Relaxed structures: Zr3NbC2N2

Films of Zr3NbC2N2 with (11-20) faces were cut to different thicknesses. Each has the bulk's composition, and bare surfaces. Indices refer to the conventional cell of the ordered crystal (R-3m). The in-plane lattice was held at the bulk's, and all atoms relaxed.

The (11-20) surface of Zr3NbC2N2 (R-3m), 4.8 Å film, relaxed in r2SCAN:
24
Lattice="10.7556 -0.0015 0 -0.9802 5.5401 0 0 0 16.2221" pbc="T T F"
C 6.327 2.021 6.498
C 3.448 3.517 6.498
N 9.374 0.773 6.592
Zr 2.522 1.45 6.588
Zr -0.49 2.77 6.608
Zr 7.253 4.088 6.588
N 0.401 4.765 6.592
Nb 5.378 -0.001 6.74
Zr 0 0 8.111
C 3.919 0.754 8.111
Zr 7.831 1.341 8.111
N 1.004 2.085 8.111
Nb 4.888 2.769 8.111
N 8.771 3.453 8.111
Zr 1.944 4.198 8.111
C 5.856 4.784 8.111
Nb 5.378 -0.001 9.482
N 9.374 0.773 9.63
Zr 2.522 1.45 9.634
Zr -0.49 2.77 9.614
Zr 7.253 4.088 9.634
N 0.401 4.765 9.63
C 6.327 2.021 9.724
C 3.448 3.517 9.724

The (11-20) surface of Zr3NbC2N2 (R-3m), 4.8 Å film, relaxed in PBEsol:
24
Lattice="10.677 0 0 -0.9723 5.4955 0 0 0 16.2221" pbc="T T F"
C 6.227 1.98 6.501
C 3.477 3.515 6.501
N 9.24 0.704 6.573
Zr 2.454 1.291 6.606
Zr -0.486 2.748 6.648
Zr 7.25 4.204 6.606
N 0.465 4.791 6.573
Nb 5.339 0 6.714
Zr 0 0 8.111
C 3.907 0.702 8.111
Zr 7.75 1.407 8.111
N 1.007 2.03 8.111
Nb 4.852 2.748 8.111
N 8.697 3.465 8.111
Zr 1.955 4.089 8.111
C 5.797 4.794 8.111
Nb 5.339 0 9.508
N 9.24 0.704 9.649
Zr 2.454 1.291 9.617
Zr -0.486 2.748 9.574
Zr 7.25 4.204 9.617
N 0.465 4.791 9.649
C 6.227 1.98 9.722
C 3.477 3.515 9.722

The (11-20) surface of Zr3NbC2N2 (R-3m), 6.4 Å film, relaxed in r2SCAN:
32
Lattice="10.7556 -0.0015 0 -0.9802 5.5401 0 0 0 17.8332" pbc="T T F"
C 6.306 2.011 6.537
C 3.469 3.528 6.537
N 9.343 0.709 6.587
Zr 2.442 1.369 6.589
Zr -0.49 2.77 6.576
Zr 7.333 4.17 6.589
N 0.432 4.829 6.587
Nb 5.378 -0.001 6.772
Nb 4.888 2.769 7.94
Zr 0 0 8.044
C 3.933 0.71 8.047
Zr 7.814 1.381 8.043
N 0.969 2.063 8.02
N 8.806 3.476 8.02
Zr 1.961 4.158 8.043
C 5.842 4.828 8.047
N 9.296 0.706 9.813
Zr 2.451 1.388 9.79
C 6.332 2.058 9.786
Zr -0.49 2.77 9.789
C 3.443 3.481 9.786
Zr 7.324 4.151 9.79
N 0.479 4.833 9.813
Nb 5.378 -0.001 9.893
Nb 4.888 2.769 11.061
Zr 7.823 1.4 11.244
N 0.923 2.059 11.246
N 8.853 3.479 11.246
Zr 1.952 4.139 11.244
Zr 0 0 11.258
C 3.959 0.758 11.296
C 5.816 4.781 11.296

The (11-20) surface of Zr3NbC2N2 (R-3m), 6.4 Å film, relaxed in PBEsol:
32
Lattice="10.677 0 0 -0.9723 5.4955 0 0 0 17.8332" pbc="T T F"
C 6.252 1.99 6.543
C 3.453 3.506 6.543
N 9.267 0.7 6.582
Zr 2.424 1.336 6.61
Zr -0.486 2.748 6.606
Zr 7.28 4.159 6.61
N 0.438 4.796 6.582
Nb 5.339 0 6.783
N 0.973 2.044 8.031
Nb 4.852 2.748 7.976
N 8.732 3.452 8.031
Zr 0 0 8.065
C 3.913 0.698 8.076
Zr 7.762 1.38 8.061
Zr 1.942 4.115 8.061
C 5.792 4.797 8.076
N 9.218 0.704 9.802
Zr 2.428 1.368 9.772
C 6.278 2.05 9.757
Zr -0.486 2.748 9.768
C 3.426 3.446 9.757
Zr 7.276 4.128 9.772
N 0.487 4.792 9.802
Nb 5.339 0 9.857
Nb 4.852 2.748 11.05
Zr 0 0 11.227
Zr 7.767 1.411 11.223
Zr 1.938 4.084 11.223
C 3.939 0.758 11.29
N 0.924 2.048 11.251
N 8.78 3.447 11.251
C 5.766 4.738 11.29

The (11-20) surface of Zr3NbC2N2 (R-3m), 8.1 Å film, relaxed in r2SCAN:
40
Lattice="10.7556 -0.0015 0 -0.9802 5.5401 0 0 0 19.4442" pbc="T T F"
C 6.321 2.036 6.52
C 3.454 3.503 6.52
N 9.356 0.756 6.61
Zr 2.505 1.444 6.587
Zr -0.49 2.77 6.585
Zr 7.27 4.095 6.587
N 0.419 4.783 6.61
Nb 5.378 -0.001 6.755
Zr 0 0 7.993
Zr 7.802 1.354 8.04
N 0.975 2.078 8.036
Nb 4.888 2.769 8.017
N 8.8 3.461 8.036
Zr 1.974 4.184 8.04
C 3.946 0.72 8.064
C 5.829 4.818 8.064
Nb 5.378 -0.001 9.722
N 9.337 0.696 9.722
Zr 2.493 1.415 9.722
C 6.33 2.058 9.722
Zr -0.49 2.77 9.722
C 3.445 3.481 9.722
Zr 7.283 4.123 9.722
N 0.439 4.843 9.722
C 3.946 0.72 11.381
Zr 7.802 1.354 11.404
N 0.975 2.078 11.408
Nb 4.888 2.769 11.428
N 8.8 3.461 11.408
Zr 1.974 4.184 11.404
C 5.829 4.818 11.381
Zr 0 0 11.451
Nb 5.378 -0.001 12.689
N 9.356 0.756 12.835
N 0.419 4.783 12.835
Zr 2.505 1.444 12.857
C 6.321 2.036 12.924
Zr -0.49 2.77 12.859
C 3.454 3.503 12.924
Zr 7.27 4.095 12.857

The (11-20) surface of Zr3NbC2N2 (R-3m), 8.1 Å film, relaxed in PBEsol:
40
Lattice="10.677 0 0 -0.9723 5.4955 0 0 0 19.4442" pbc="T T F"
C 6.259 2.009 6.538
C 3.446 3.487 6.538
N 9.27 0.731 6.614
Zr 2.472 1.394 6.62
Zr -0.486 2.748 6.627
Zr 7.233 4.102 6.62
N 0.435 4.764 6.614
Nb 5.339 0 6.77
Zr 0 0 8.025
N 0.974 2.057 8.05
Nb 4.852 2.748 8.045
N 8.731 3.438 8.05
C 3.92 0.709 8.087
Zr 7.746 1.359 8.063
Zr 1.959 4.136 8.063
C 5.785 4.787 8.087
Nb 5.339 0 9.722
N 9.25 0.687 9.722
Zr 2.461 1.389 9.722
C 6.269 2.05 9.722
Zr -0.486 2.748 9.722
C 3.436 3.445 9.722
Zr 7.244 4.106 9.722
N 0.455 4.809 9.722
Zr 0 0 11.419
C 3.92 0.709 11.357
Zr 7.746 1.359 11.381
N 0.974 2.057 11.394
Nb 4.852 2.748 11.4
N 8.731 3.438 11.394
Zr 1.959 4.136 11.381
C 5.785 4.787 11.357
Nb 5.339 0 12.674
N 9.27 0.731 12.83
Zr 2.472 1.394 12.824
Zr -0.486 2.748 12.817
Zr 7.233 4.102 12.824
N 0.435 4.764 12.83
C 6.259 2.009 12.906
C 3.446 3.487 12.906
